Relaxed surfaces of CoVO4 (Pnma)

Miller indices refer to the conventional cell with roughly a = 9.1 Å, b = 5.8 Å, c = 4.8 Å. A slab's termination, or an adsorbate's site, needn't be the most stable one. Unless it was free, the lattice is the bulk crystal's, which may come from another functional.

A (201) slab (12 Co, 48 O and 12 V atoms), relaxed in r2SCAN+U:
72
Lattice="5.7756 0 0 0 13.2315 0 0 0 24.4707" pbc="T T F"
O 0.076 7.332 7.375
O 4.225 9.82 7.417
O 2.677 6.598 7.48
O 1.244 9.788 7.563
V 5.541 9.023 8.07
Co 2.73 10.837 8.1
O 3.942 12.347 8.202
V 1.342 6.506 8.296
O 1.339 2.382 8.49
O 1.432 12.076 8.597
O 4.217 2.114 8.752
O 1.288 4.757 8.857
Co 2.728 3.419 8.953
Co 5.704 3.397 8.968
V 4.18 0.356 9.323
O 4.242 4.623 9.343
O 4.442 8.224 9.398
O 1.406 7.911 9.475
O 0.062 10.131 9.942
O 2.664 10.338 9.918
V 1.211 11.412 10.121
O 5.57 13.132 10.282
O 2.912 0.178 10.393
Co 2.891 8.437 10.531
O 2.681 3.186 10.742
Co 5.774 8.336 10.674
O 0.023 3.162 10.751
V 4.305 5.5 10.936
O 5.635 6.485 10.928
O 3.054 6.592 10.903
V 1.359 2.94 11.716
O 4.28 8.891 11.721
O 1.46 8.537 11.908
O 1.345 11.972 11.866
O 1.305 1.23 12.241
O 4.196 11.914 12.195
Co 2.758 13.211 12.236
Co 5.657 13.16 12.184
O 4.247 1.144 12.507
O 4.345 4.743 12.606
O 1.354 4.406 12.751
V 4.22 10.261 12.84
O 0.161 6.677 13.645
V 1.407 7.776 13.591
O 2.713 6.752 13.652
Co 2.874 4.876 13.815
O 2.857 10.025 13.773
O 5.564 10.026 13.789
Co 5.747 4.816 13.963
O 0.009 12.996 14.039
O 2.647 0.024 14.146
O 2.946 2.984 14.082
V 4.102 1.789 14.213
O 5.502 2.917 14.526
O 4.269 5.326 15.033
O 1.555 4.866 15.112
V 1.258 12.899 15.138
O 1.33 8.619 15.213
Co 5.597 9.83 15.582
Co 2.789 9.851 15.565
O 4.158 8.488 15.682
O 4.229 1.18 15.8
O 1.303 11.151 15.761
O 4.203 10.875 16.013
O 0.972 0.976 16.198
V 4.187 6.73 16.202
Co 5.468 2.421 16.35
V 2.412 4.337 16.611
O 3.842 3.431 16.838
O 5.525 6.611 17.012
O 1.068 3.537 17.215
O 2.879 6.009 17.186

A (201) slab (12 Co, 48 O and 12 V atoms, net moment 6 μB), relaxed in r2SCAN+U:
72
Lattice="5.7756 0 0 0 13.2315 0 0 0 24.4707" pbc="T T F"
O 5.686 6.902 7.221
O 3.233 9.47 7.206
O 2.715 6.792 7.291
O 0.01 9.496 7.536
V 4.631 8.425 7.616
V 1.364 6.562 8.132
Co 3.132 10.96 8.189
O 4.17 12.436 8.223
O 1.437 2.481 8.396
O 4.357 2.192 8.636
O 1.397 4.861 8.721
O 1.493 11.851 8.682
Co 2.837 3.493 8.836
Co 0.035 3.474 8.892
O 4.316 4.62 9.205
O 4.371 8.152 9.332
V 4.316 0.53 9.359
O 1.429 7.842 9.394
O 2.766 10.159 10.099
V 1.363 11.195 10.235
O 0.068 10.15 10.323
O 5.636 0.242 10.352
O 3.029 0.385 10.398
Co 2.875 8.271 10.549
Co 0 8.269 10.592
O 0.103 3.3 10.797
O 2.77 3.309 10.869
V 4.326 5.367 10.933
O 3.048 6.408 10.87
O 5.607 6.402 10.859
O 4.304 8.686 11.708
V 1.433 3.04 11.786
O 1.45 8.428 11.823
O 1.448 12.07 11.83
O 4.304 11.915 12.133
Co 2.874 0.022 12.245
Co 5.763 13.223 12.234
O 1.416 1.322 12.342
O 4.336 1.17 12.652
O 4.346 4.784 12.671
V 4.314 10.202 12.689
O 1.412 4.536 12.791
O 0.157 6.797 13.624
O 2.732 6.806 13.631
V 1.441 7.831 13.559
O 2.962 9.959 13.606
O 5.634 9.938 13.689
Co 2.892 4.946 13.903
Co 5.765 4.94 13.951
O 0.129 12.877 14.083
O 2.738 13 14.129
O 2.959 3.067 14.183
V 4.25 2.018 14.267
O 5.651 3.056 14.406
O 4.32 5.378 15.099
V 1.413 12.708 15.121
O 1.491 5.063 15.163
O 1.432 8.602 15.247
Co 5.703 9.745 15.568
Co 2.907 9.765 15.57
O 4.31 8.399 15.737
O 4.379 1.37 15.825
O 1.405 11.029 15.806
O 4.267 10.795 15.998
O 1.274 0.789 16.273
Co 0.238 2.27 16.316
V 4.26 6.69 16.331
V 1.761 4.812 16.879
O 2.924 3.753 16.975
O 2.806 6.355 17.241
O 5.603 6.457 17.183
O 0.365 3.763 17.291

A (201) slab (12 Co, 48 O and 12 V atoms, net moment 8 μB), relaxed in r2SCAN+U:
72
Lattice="5.7756 0 0 0 13.2315 0 0 0 24.4707" pbc="T T F"
O 3.424 9.55 7.094
O 5.691 6.9 7.308
O 2.643 6.663 7.388
O 0.202 9.567 7.481
V 4.773 8.55 7.57
Co 2.943 11.023 8.078
O 4.135 12.48 8.144
V 1.322 6.507 8.26
O 1.534 12.033 8.53
O 1.468 2.379 8.607
O 4.361 2.108 8.829
O 1.358 4.772 8.883
Co 2.803 3.406 9.04
Co 0.029 3.393 9.101
O 1.416 7.975 9.343
O 4.377 8.334 9.278
V 4.332 0.388 9.398
O 4.302 4.558 9.383
O 2.656 10.317 9.955
O 0.071 10.306 10.213
V 1.288 11.41 10.171
O 5.719 13.176 10.352
O 3.051 0.187 10.453
Co 0.003 8.428 10.528
Co 2.846 8.448 10.459
O 3.02 6.591 10.774
O 5.634 6.57 10.759
V 4.317 5.579 10.882
O 0.177 3.098 10.953
O 2.764 3.11 10.991
O 4.275 8.841 11.638
O 1.447 8.58 11.763
O 1.47 11.95 11.925
V 1.484 2.953 11.991
O 4.309 11.815 12.23
Co 0.014 13.093 12.303
Co 2.877 13.126 12.324
O 1.434 1.169 12.446
O 4.339 4.944 12.567
O 4.35 1.067 12.681
O 1.415 4.713 12.658
V 4.292 10.137 12.825
V 1.432 7.994 13.527
O 0.161 6.937 13.558
O 2.708 6.944 13.575
O 5.658 9.807 13.705
Co 0.003 5.07 13.832
Co 2.868 5.07 13.789
O 2.927 9.83 13.767
O 2.877 3.131 13.892
V 4.266 2.169 14.072
O 0.128 12.713 14.143
O 5.715 3.138 14.165
O 2.73 12.812 14.184
O 4.316 5.422 15.018
O 1.475 5.147 15.058
V 1.414 12.606 15.181
O 1.414 8.561 15.371
O 4.351 1.496 15.604
Co 2.901 9.694 15.699
Co 5.715 9.676 15.749
O 4.273 8.318 15.838
O 1.443 10.978 15.965
O 1.26 0.784 16.238
Co 0.269 2.269 16.154
O 4.295 10.689 16.18
V 4.257 6.607 16.358
O 2.851 3.668 16.763
V 1.73 4.78 16.762
O 0.313 3.743 17.151
O 5.619 6.362 17.179
O 2.802 6.229 17.267

A (201) slab (12 Co, 48 O and 12 V atoms, net moment 8 μB), relaxed in r2SCAN+U:
72
Lattice="5.7756 0 0 0 13.2315 0 0 0 24.4707" pbc="T T F"
O 5.687 6.956 7.174
O 3.355 9.528 7.183
O 2.683 6.798 7.251
V 4.718 8.524 7.607
O 0.129 9.565 7.604
V 1.345 6.556 8.088
O 4.131 12.429 8.133
Co 2.996 10.954 8.258
O 1.443 2.425 8.411
O 1.393 4.831 8.64
O 1.524 11.924 8.62
O 4.356 2.099 8.662
Co 2.841 3.442 8.849
Co 0.028 3.434 8.855
O 4.321 4.577 9.187
V 4.347 0.408 9.318
O 4.354 8.186 9.314
O 1.399 7.827 9.372
O 2.638 10.219 10.004
V 1.249 11.339 10.239
O 5.711 13.189 10.3
O 3.071 0.259 10.375
O 0.04 10.216 10.354
Co 2.844 8.288 10.503
Co 5.749 8.275 10.569
O 3.039 6.411 10.832
O 5.584 6.395 10.841
O 0.093 3.287 10.861
O 2.767 3.355 10.852
V 4.305 5.358 10.927
O 4.266 8.707 11.666
V 1.436 3.047 11.794
O 1.435 8.422 11.797
O 1.494 12.035 11.909
Co 2.906 0.025 12.246
O 4.322 11.922 12.212
Co 0.019 13.199 12.235
O 1.434 1.303 12.27
O 4.382 1.189 12.57
O 4.319 4.819 12.68
V 4.326 10.181 12.697
O 1.377 4.536 12.813
O 0.153 6.831 13.647
O 2.696 6.844 13.642
V 1.418 7.884 13.555
O 2.981 9.937 13.628
O 5.66 9.87 13.634
Co 2.861 4.963 13.91
Co 5.733 4.948 13.977
O 2.927 3.018 14.115
O 0.183 12.962 14.104
O 2.819 0.032 14.179
V 4.143 1.901 14.233
O 5.532 3.022 14.456
O 4.291 5.407 15.107
O 1.469 5.044 15.169
V 1.458 12.823 15.163
O 1.436 8.656 15.302
Co 2.918 9.798 15.635
Co 5.732 9.791 15.639
O 4.413 1.315 15.848
O 1.469 11.134 15.826
O 4.285 8.401 15.85
O 4.333 10.807 16.075
Co 0.115 2.283 16.212
O 1.243 0.814 16.343
V 4.239 6.674 16.395
O 3.026 3.669 16.875
V 1.838 4.708 16.876
O 5.578 6.428 17.23
O 0.477 3.697 17.295
O 2.805 6.275 17.31

A (201) slab with H added as an adsorbate (12 Co, 1 H, 48 O and 12 V atoms, net moment 17 μB), relaxed in r2SCAN+U with the first 19 atoms held:
73
Lattice="5.7756 0 0 0 13.2315 0 0 0 24.4707" pbc="T T F"
O 5.703 7 5.888
O 2.75 6.881 5.974
O 3.202 9.491 6.025
V 4.616 8.446 6.398
O 5.74 9.554 6.397
V 1.384 6.626 6.791
O 1.413 2.523 6.999
Co 3.158 10.952 7.041
O 4.157 12.428 6.971
O 4.302 2.234 7.202
O 1.396 4.912 7.302
Co 2.818 3.536 7.452
Co 5.775 3.524 7.459
O 1.465 11.736 7.59
O 4.304 4.647 7.814
V 4.295 0.616 8.016
O 1.434 7.796 8.141
O 4.368 8.071 8.099
V 1.381 11.051 9.117
O 5.616 0.444 9.012
O 2.832 10.081 9.008
O 3.007 0.525 9.05
Co 2.899 8.148 9.332
O 5.773 10.082 9.273
Co 5.758 8.148 9.375
O 0.047 3.404 9.481
O 2.774 3.431 9.485
O 3.057 6.278 9.611
O 5.596 6.268 9.607
V 4.323 5.216 9.672
V 1.413 3.091 10.389
O 4.308 8.502 10.51
O 1.456 12.163 10.499
O 1.456 8.269 10.596
O 4.323 12.063 10.72
Co 2.904 0.13 10.878
Co 5.758 0.103 10.866
O 1.425 1.409 10.978
V 4.368 10.271 11.185
O 4.349 1.275 11.285
O 4.327 4.651 11.449
O 1.392 4.391 11.582
O 3.054 10.148 12.188
O 5.649 10.126 12.194
V 1.443 7.636 12.278
O 0.131 6.649 12.42
O 2.747 6.633 12.385
Co 2.887 4.794 12.686
Co 5.728 4.787 12.748
O 0.13 13.023 12.745
O 2.846 13.216 12.816
V 4.198 1.824 13.047
O 2.971 2.924 13.019
O 5.58 2.908 13.246
O 1.466 8.6 13.822
V 1.457 12.826 13.754
O 1.48 4.903 13.948
O 4.286 5.264 13.884
Co 2.851 9.786 14.159
Co 5.679 9.786 14.177
O 1.502 11.15 14.364
O 4.146 8.397 14.473
H 4.13 11.829 14.486
O 4.386 1.192 14.663
O 4.194 10.91 14.79
O 1.292 0.751 15.003
V 4.151 6.671 15.032
Co 0.1 2.204 15.155
V 1.8 4.673 15.658
O 2.972 3.627 15.773
O 5.484 6.519 15.891
O 2.734 6.261 15.99
O 0.389 3.682 16.125

A (201) slab with H added as an adsorbate (12 Co, 1 H, 48 O and 12 V atoms, net moment 15 μB), relaxed in r2SCAN+U with the first 19 atoms held:
73
Lattice="5.7756 0 0 0 13.2315 0 0 0 24.4707" pbc="T T F"
O 5.703 7 5.888
O 2.75 6.881 5.974
O 3.202 9.491 6.025
V 4.616 8.446 6.398
O 5.74 9.554 6.397
V 1.384 6.626 6.791
O 1.413 2.523 6.999
Co 3.158 10.952 7.041
O 4.157 12.428 6.971
O 4.302 2.234 7.202
O 1.396 4.912 7.302
Co 2.818 3.536 7.452
Co 5.775 3.524 7.459
O 1.465 11.736 7.59
O 4.304 4.647 7.814
V 4.295 0.616 8.016
O 1.434 7.796 8.141
O 4.368 8.071 8.099
V 1.381 11.051 9.117
O 5.612 0.441 9.017
O 2.831 10.081 9.002
O 3.011 0.521 9.055
Co 2.899 8.149 9.329
O 5.772 10.082 9.273
Co 5.759 8.148 9.372
O 0.054 3.406 9.485
O 2.777 3.425 9.487
O 3.057 6.281 9.609
O 5.599 6.272 9.599
V 4.326 5.223 9.667
V 1.418 3.095 10.396
O 4.31 8.496 10.503
O 1.453 12.163 10.502
O 1.455 8.275 10.59
O 4.326 12.056 10.736
Co 2.903 0.126 10.887
Co 5.757 0.101 10.873
O 1.425 1.411 10.986
V 4.373 10.257 11.186
O 4.35 1.272 11.292
O 4.335 4.672 11.443
O 1.404 4.414 11.572
O 3.03 10.113 12.169
O 5.633 10.098 12.203
V 1.445 7.678 12.283
O 0.142 6.677 12.42
O 2.746 6.674 12.396
Co 2.896 4.823 12.68
Co 5.739 4.812 12.735
O 0.129 13.013 12.752
O 2.839 13.213 12.827
V 4.203 1.849 13.045
O 2.978 2.951 13.014
O 5.59 2.928 13.228
V 1.45 12.812 13.762
O 1.488 4.933 13.936
O 4.303 5.286 13.867
O 1.466 8.64 13.854
Co 2.894 9.809 14.119
Co 5.759 9.775 14.217
O 4.26 8.423 14.428
O 1.482 11.123 14.374
H 4.3 11.786 14.352
O 4.395 1.231 14.662
O 4.299 10.883 14.711
O 1.279 0.741 15.006
V 4.219 6.706 15.009
Co 0.134 2.227 15.137
V 1.793 4.749 15.651
O 2.973 3.715 15.781
O 2.776 6.338 15.936
O 5.555 6.498 15.867
O 0.401 3.708 16.101

A (201) slab with H added as an adsorbate (12 Co, 1 H, 48 O and 12 V atoms, net moment 15 μB), relaxed in r2SCAN+U with the first 19 atoms held:
73
Lattice="5.7756 0 0 0 13.2315 0 0 0 24.4707" pbc="T T F"
O 5.703 7 5.888
O 2.75 6.881 5.974
O 3.202 9.491 6.025
V 4.616 8.446 6.398
O 5.74 9.554 6.397
V 1.384 6.626 6.791
O 1.413 2.523 6.999
Co 3.158 10.952 7.041
O 4.157 12.428 6.971
O 4.302 2.234 7.202
O 1.396 4.912 7.302
Co 2.818 3.536 7.452
Co 5.775 3.524 7.459
O 1.465 11.736 7.59
O 4.304 4.647 7.814
V 4.295 0.616 8.016
O 1.434 7.796 8.141
O 4.368 8.071 8.099
V 1.381 11.051 9.117
O 5.615 0.431 9.011
O 3.005 0.512 9.047
O 2.834 10.082 9.016
Co 2.899 8.14 9.334
O 0 10.08 9.273
Co 5.759 8.143 9.374
O 0.054 3.417 9.479
O 2.788 3.424 9.48
O 3.059 6.275 9.617
O 5.602 6.27 9.6
V 4.331 5.217 9.674
V 1.424 3.097 10.381
O 4.31 8.492 10.504
O 1.442 12.159 10.513
O 1.454 8.251 10.603
O 4.317 12.068 10.739
Co 2.888 0.13 10.881
Co 5.752 0.115 10.871
O 1.422 1.414 10.963
V 4.349 10.267 11.166
O 4.334 1.292 11.251
O 4.352 4.668 11.444
O 1.428 4.391 11.575
O 3.02 10.11 12.132
O 5.622 10.106 12.193
V 1.443 7.654 12.296
O 0.155 6.638 12.432
O 2.753 6.661 12.452
Co 2.915 4.796 12.694
Co 5.764 4.771 12.745
O 2.824 0.008 12.812
O 0.09 13.168 12.787
V 4.25 1.802 13.004
O 3.036 2.893 12.966
O 5.594 2.86 13.196
O 1.408 8.687 13.818
V 1.436 12.857 13.773
O 1.502 4.861 13.94
O 4.334 5.234 13.879
Co 2.888 9.847 14.126
Co 5.68 9.823 14.16
O 4.242 8.431 14.319
O 1.422 11.148 14.376
O 4.291 10.827 14.642
O 4.328 1.217 14.799
O 1.406 0.744 15.03
V 4.236 6.711 14.961
Co 0.201 2.291 15.233
H 3.484 1.303 15.274
V 1.909 4.673 15.669
O 3.041 3.551 15.758
O 5.563 6.622 15.822
O 2.852 6.3 15.935
O 0.52 3.885 16.25

A (201) slab with H added as an adsorbate (12 Co, 1 H, 48 O and 12 V atoms, net moment 13 μB), relaxed in r2SCAN+U with the first 19 atoms held:
73
Lattice="5.7756 0 0 0 13.2315 0 0 0 24.4707" pbc="T T F"
O 5.703 7 5.888
O 2.75 6.881 5.974
O 3.202 9.491 6.025
V 4.616 8.446 6.398
O 5.74 9.554 6.397
V 1.384 6.626 6.791
O 1.413 2.523 6.999
Co 3.158 10.952 7.041
O 4.157 12.428 6.971
O 4.302 2.234 7.202
O 1.396 4.912 7.302
Co 2.818 3.536 7.452
Co 5.775 3.524 7.459
O 1.465 11.736 7.59
O 4.304 4.647 7.814
V 4.295 0.616 8.016
O 1.434 7.796 8.141
O 4.368 8.071 8.099
V 1.381 11.051 9.117
O 5.617 0.428 9.006
O 3.005 0.51 9.045
O 2.834 10.082 9.019
Co 2.899 8.138 9.335
O 0.001 10.079 9.272
Co 5.76 8.143 9.375
O 0.059 3.423 9.478
O 2.794 3.42 9.48
O 3.065 6.273 9.62
O 5.608 6.273 9.597
V 4.339 5.217 9.673
V 1.428 3.097 10.379
O 4.31 8.491 10.504
O 1.432 12.159 10.513
O 1.456 8.248 10.606
O 4.306 12.066 10.737
Co 2.877 0.129 10.88
Co 5.743 0.113 10.864
O 1.414 1.415 10.957
O 4.33 1.291 11.237
V 4.343 10.267 11.165
O 4.372 4.672 11.443
O 1.443 4.391 11.576
O 3.015 10.107 12.132
O 5.614 10.111 12.192
V 1.453 7.658 12.303
O 0.172 6.635 12.444
O 2.764 6.665 12.463
Co 2.936 4.794 12.688
O 2.785 0.017 12.812
Co 0.009 4.766 12.75
O 0.054 13.176 12.776
V 4.272 1.797 12.992
O 3.058 2.892 12.951
O 5.598 2.867 13.201
O 1.404 8.7 13.82
V 1.397 12.887 13.777
O 1.54 4.836 13.947
O 4.351 5.238 13.875
Co 2.881 9.865 14.124
Co 5.675 9.837 14.161
O 4.237 8.437 14.339
O 1.407 11.17 14.378
O 4.285 10.842 14.636
O 4.308 1.171 14.783
O 1.314 0.789 15.017
V 4.252 6.712 14.959
H 3.478 1.383 15.247
Co 0.061 2.292 15.313
V 2.021 4.605 15.647
O 3.193 3.514 15.733
O 5.581 6.62 15.811
O 2.879 6.248 15.948
O 0.652 3.807 16.269

A (201) slab with H added as an adsorbate (12 Co, 1 H, 48 O and 12 V atoms, net moment 15 μB), relaxed in r2SCAN+U with the first 19 atoms held:
73
Lattice="5.7756 0 0 0 13.2315 0 0 0 24.4707" pbc="T T F"
O 5.703 7 5.888
O 2.75 6.881 5.974
O 3.202 9.491 6.025
V 4.616 8.446 6.398
O 5.74 9.554 6.397
V 1.384 6.626 6.791
O 1.413 2.523 6.999
Co 3.158 10.952 7.041
O 4.157 12.428 6.971
O 4.302 2.234 7.202
O 1.396 4.912 7.302
Co 2.818 3.536 7.452
Co 5.775 3.524 7.459
O 1.465 11.736 7.59
O 4.304 4.647 7.814
V 4.295 0.616 8.016
O 1.434 7.796 8.141
O 4.368 8.071 8.099
V 1.381 11.051 9.117
O 5.612 0.441 9.015
O 2.835 10.08 9.006
O 3.014 0.521 9.053
Co 2.9 8.148 9.323
O 5.767 10.079 9.285
Co 5.756 8.144 9.368
O 0.048 3.414 9.493
O 2.767 3.44 9.491
O 3.049 6.28 9.601
O 5.588 6.266 9.602
V 4.312 5.218 9.662
V 1.412 3.101 10.405
O 4.309 8.488 10.497
O 1.464 12.157 10.492
O 1.457 8.266 10.585
O 4.341 12.045 10.745
Co 2.92 0.132 10.894
Co 5.767 0.11 10.883
O 1.435 1.423 10.976
V 4.39 10.258 11.166
O 4.354 1.272 11.294
O 4.298 4.677 11.454
O 1.396 4.436 11.583
O 3.067 10.089 12.149
O 5.668 10.051 12.189
V 1.437 7.688 12.275
O 0.13 6.692 12.42
O 2.732 6.679 12.418
Co 2.87 4.813 12.702
Co 5.711 4.815 12.715
O 0.181 13.039 12.75
O 2.853 13.227 12.797
V 4.176 1.861 13.084
O 2.925 2.979 13.1
O 5.566 2.982 13.179
O 1.477 8.676 13.84
V 1.493 12.803 13.771
O 4.285 5.283 13.902
O 1.441 4.975 13.978
Co 2.968 9.83 14.122
Co 0.005 9.831 14.15
O 4.362 8.379 14.313
O 1.503 11.089 14.428
O 4.368 1.244 14.629
O 4.374 10.796 14.654
O 1.403 0.683 15.017
Co 0.258 2.21 15.007
V 4.267 6.735 14.955
V 1.563 5.082 15.685
O 2.759 6.582 15.79
O 5.613 6.439 15.884
O 2.684 4.045 16.102
O 0.19 3.838 16.182
H 5.062 4.183 16.224

A (201) slab with H added as an adsorbate (12 Co, 1 H, 48 O and 12 V atoms, net moment 17 μB), relaxed in r2SCAN+U with the first 19 atoms held:
73
Lattice="5.7756 0 0 0 13.2315 0 0 0 24.4707" pbc="T T F"
O 5.703 7 5.888
O 2.75 6.881 5.974
O 3.202 9.491 6.025
V 4.616 8.446 6.398
O 5.74 9.554 6.397
V 1.384 6.626 6.791
O 1.413 2.523 6.999
Co 3.158 10.952 7.041
O 4.157 12.428 6.971
O 4.302 2.234 7.202
O 1.396 4.912 7.302
Co 2.818 3.536 7.452
Co 5.775 3.524 7.459
O 1.465 11.736 7.59
O 4.304 4.647 7.814
V 4.295 0.616 8.016
O 1.434 7.796 8.141
O 4.368 8.071 8.099
V 1.381 11.051 9.117
O 5.615 0.442 9.014
O 2.833 10.081 9.006
O 3.012 0.52 9.056
Co 2.899 8.146 9.331
O 5.775 10.081 9.269
Co 5.758 8.149 9.371
O 0.057 3.407 9.482
O 2.784 3.419 9.481
O 3.057 6.277 9.616
O 5.597 6.27 9.595
V 4.326 5.218 9.668
V 1.424 3.086 10.388
O 4.311 8.5 10.506
O 1.448 12.162 10.504
O 1.453 8.273 10.592
O 4.321 12.058 10.73
Co 2.899 0.123 10.891
Co 5.752 0.104 10.868
O 1.424 1.407 10.984
V 4.361 10.264 11.187
O 4.344 1.271 11.291
O 4.339 4.65 11.441
O 1.422 4.392 11.575
O 3.046 10.131 12.15
O 5.641 10.113 12.226
V 1.422 7.639 12.27
O 0.134 6.618 12.357
O 2.748 6.668 12.419
Co 2.909 4.811 12.685
Co 5.751 4.779 12.73
O 0.111 13.053 12.755
O 2.835 13.202 12.834
O 2.99 2.938 13.021
V 4.206 1.827 13.056
O 5.596 2.908 13.237
O 1.367 8.591 13.829
V 1.429 12.833 13.768
O 1.498 4.92 13.939
O 4.33 5.271 13.869
Co 2.882 9.796 14.171
Co 5.759 9.782 14.179
O 4.38 8.388 14.444
O 1.384 11.152 14.392
H 4.511 11.81 14.406
O 4.395 1.231 14.683
O 4.422 10.913 14.763
O 1.284 0.763 15.006
V 4.295 6.676 15.025
Co 0.121 2.242 15.155
V 1.832 4.75 15.652
O 3.013 3.715 15.785
O 2.819 6.34 15.924
O 5.608 6.428 15.907
O 0.443 3.709 16.119

A (201) slab with H added as an adsorbate (12 Co, 1 H, 48 O and 12 V atoms, net moment 15 μB), relaxed in r2SCAN+U with the first 19 atoms held:
73
Lattice="5.7756 0 0 0 13.2315 0 0 0 24.4707" pbc="T T F"
O 5.703 7 5.888
O 2.75 6.881 5.974
O 3.202 9.491 6.025
V 4.616 8.446 6.398
O 5.74 9.554 6.397
V 1.384 6.626 6.791
O 1.413 2.523 6.999
Co 3.158 10.952 7.041
O 4.157 12.428 6.971
O 4.302 2.234 7.202
O 1.396 4.912 7.302
Co 2.818 3.536 7.452
Co 5.775 3.524 7.459
O 1.465 11.736 7.59
O 4.304 4.647 7.814
V 4.295 0.616 8.016
O 1.434 7.796 8.141
O 4.368 8.071 8.099
V 1.381 11.051 9.117
O 5.609 0.442 9.016
O 3.003 0.531 9.047
O 2.841 10.084 9.019
Co 2.901 8.143 9.329
O 5.774 10.078 9.272
Co 5.76 8.145 9.37
O 0.08 3.421 9.491
O 2.797 3.425 9.492
O 3.059 6.281 9.611
O 5.606 6.276 9.588
V 4.333 5.227 9.666
V 1.44 3.107 10.409
O 4.312 8.487 10.499
O 1.426 12.163 10.491
O 1.459 8.254 10.598
O 4.304 12.057 10.715
Co 2.878 0.12 10.87
Co 5.73 0.116 10.881
O 1.413 1.419 10.985
V 4.341 10.266 11.145
O 4.313 1.254 11.283
O 4.362 4.718 11.444
O 1.436 4.461 11.559
O 3.012 10.093 12.114
O 5.616 10.127 12.174
V 1.452 7.687 12.297
O 0.15 6.69 12.44
O 2.766 6.699 12.499
Co 2.925 4.815 12.682
Co 5.775 4.827 12.727
O 2.738 13.035 12.753
O 0.055 13.184 12.813
O 3.035 2.958 12.904
V 4.311 1.89 13.054
O 5.603 3.021 13.26
V 1.415 12.814 13.743
O 1.377 8.713 13.821
O 1.513 4.894 13.944
O 4.35 5.212 13.926
Co 5.633 9.846 14.143
Co 2.835 9.885 14.099
O 4.212 8.476 14.23
O 1.356 11.133 14.388
O 4.234 10.847 14.634
O 4.19 1.398 14.683
V 4.191 6.797 14.893
O 1.59 0.717 15.056
H 2.52 1.062 15.128
Co 4.891 3.191 15.325
V 1.884 4.783 15.648
O 5.481 6.766 15.805
O 3.066 3.661 15.906
O 2.782 6.407 15.868
O 0.471 4.184 16.316

A (201) slab with H added as an adsorbate (12 Co, 1 H, 48 O and 12 V atoms, net moment 19 μB), relaxed in r2SCAN+U with the first 19 atoms held:
73
Lattice="5.7756 0 0 0 13.2315 0 0 0 24.4707" pbc="T T F"
O 5.703 7 5.888
O 2.75 6.881 5.974
O 3.202 9.491 6.025
V 4.616 8.446 6.398
O 5.74 9.554 6.397
V 1.384 6.626 6.791
O 1.413 2.523 6.999
Co 3.158 10.952 7.041
O 4.157 12.428 6.971
O 4.302 2.234 7.202
O 1.396 4.912 7.302
Co 2.818 3.536 7.452
Co 5.775 3.524 7.459
O 1.465 11.736 7.59
O 4.304 4.647 7.814
V 4.295 0.616 8.016
O 1.434 7.796 8.141
O 4.368 8.071 8.099
V 1.381 11.051 9.117
O 2.972 0.568 8.961
O 2.842 10.085 9.013
O 5.588 0.44 9.081
Co 2.905 8.15 9.324
O 5.774 10.056 9.289
Co 5.759 8.139 9.367
O 0.032 3.462 9.495
O 2.777 3.451 9.512
O 3.062 6.278 9.607
O 5.599 6.266 9.593
V 4.328 5.215 9.657
V 1.395 3.141 10.41
O 4.316 8.478 10.497
O 1.398 12.124 10.499
O 1.465 8.26 10.591
O 4.448 11.992 10.829
Co 0.025 0.124 10.923
Co 2.919 0.13 10.913
O 1.364 1.506 11.016
V 4.439 10.238 11.19
O 4.489 1.372 11.418
O 4.345 4.717 11.489
O 1.401 4.455 11.621
O 5.707 9.973 12.232
O 3.085 10.069 12.161
V 1.455 7.746 12.296
O 0.172 6.724 12.451
O 2.748 6.725 12.451
Co 2.909 4.865 12.7
Co 5.741 4.859 12.775
O 0.222 13.138 12.868
O 3.001 2.962 12.983
O 2.914 0.076 13.05
V 4.223 1.863 13.071
O 5.519 3.059 13.432
O 4.315 5.349 13.928
O 1.478 8.713 13.9
V 1.523 12.874 13.88
O 1.528 4.931 14.009
Co 2.963 9.878 14.125
Co 5.764 9.854 14.181
O 4.287 8.442 14.406
O 1.509 11.165 14.422
O 4.374 10.866 14.608
O 4.36 1.426 14.883
V 4.202 6.782 15.039
O 1.468 0.76 15.258
Co 5.011 2.989 15.41
H 2.359 1.093 15.482
V 1.945 4.749 15.673
O 3.222 3.702 15.87
O 5.491 6.636 15.946
O 2.741 6.351 16.002
O 0.531 3.975 16.3

A (201) slab with H added as an adsorbate (12 Co, 1 H, 48 O and 12 V atoms, net moment 17 μB), relaxed in r2SCAN+U with the first 19 atoms held:
73
Lattice="5.7756 0 0 0 13.2315 0 0 0 24.4707" pbc="T T F"
O 5.703 7 5.888
O 2.75 6.881 5.974
O 3.202 9.491 6.025
V 4.616 8.446 6.398
O 5.74 9.554 6.397
V 1.384 6.626 6.791
O 1.413 2.523 6.999
Co 3.158 10.952 7.041
O 4.157 12.428 6.971
O 4.302 2.234 7.202
O 1.396 4.912 7.302
Co 2.818 3.536 7.452
Co 5.775 3.524 7.459
O 1.465 11.736 7.59
O 4.304 4.647 7.814
V 4.295 0.616 8.016
O 1.434 7.796 8.141
O 4.368 8.071 8.099
V 1.381 11.051 9.117
O 5.615 0.442 9.011
O 2.833 10.081 9.007
O 3.008 0.52 9.052
Co 2.899 8.147 9.331
O 5.774 10.082 9.27
Co 5.758 8.148 9.375
O 0.05 3.407 9.481
O 2.776 3.429 9.486
O 3.058 6.277 9.611
O 5.596 6.269 9.606
V 4.325 5.216 9.672
V 1.415 3.091 10.39
O 4.307 8.505 10.508
O 1.456 12.164 10.499
O 1.457 8.268 10.594
O 4.321 12.065 10.721
Co 2.905 0.133 10.88
Co 5.758 0.105 10.867
O 1.427 1.41 10.98
V 4.358 10.273 11.18
O 4.351 1.28 11.281
O 4.331 4.65 11.448
O 1.397 4.392 11.582
O 5.635 10.13 12.195
O 3.04 10.152 12.174
V 1.453 7.632 12.274
O 0.139 6.647 12.419
O 2.757 6.63 12.378
Co 2.891 4.794 12.686
Co 5.732 4.786 12.748
O 0.129 13.031 12.748
O 2.852 -0.001 12.819
V 4.194 1.823 13.045
O 2.974 2.928 13.015
O 5.578 2.908 13.244
O 1.483 8.587 13.823
V 1.458 12.832 13.757
O 1.484 4.904 13.948
O 4.29 5.267 13.882
Co 2.858 9.786 14.157
Co 5.706 9.765 14.17
H 4.159 11.8 14.313
O 1.511 11.153 14.358
O 4.148 8.401 14.48
O 4.384 1.212 14.672
O 4.206 10.926 14.732
O 1.282 0.747 15.006
V 4.156 6.674 15.035
Co 0.1 2.21 15.156
V 1.812 4.673 15.657
O 2.985 3.627 15.764
O 5.491 6.524 15.892
O 2.743 6.259 15.996
O 0.402 3.685 16.128
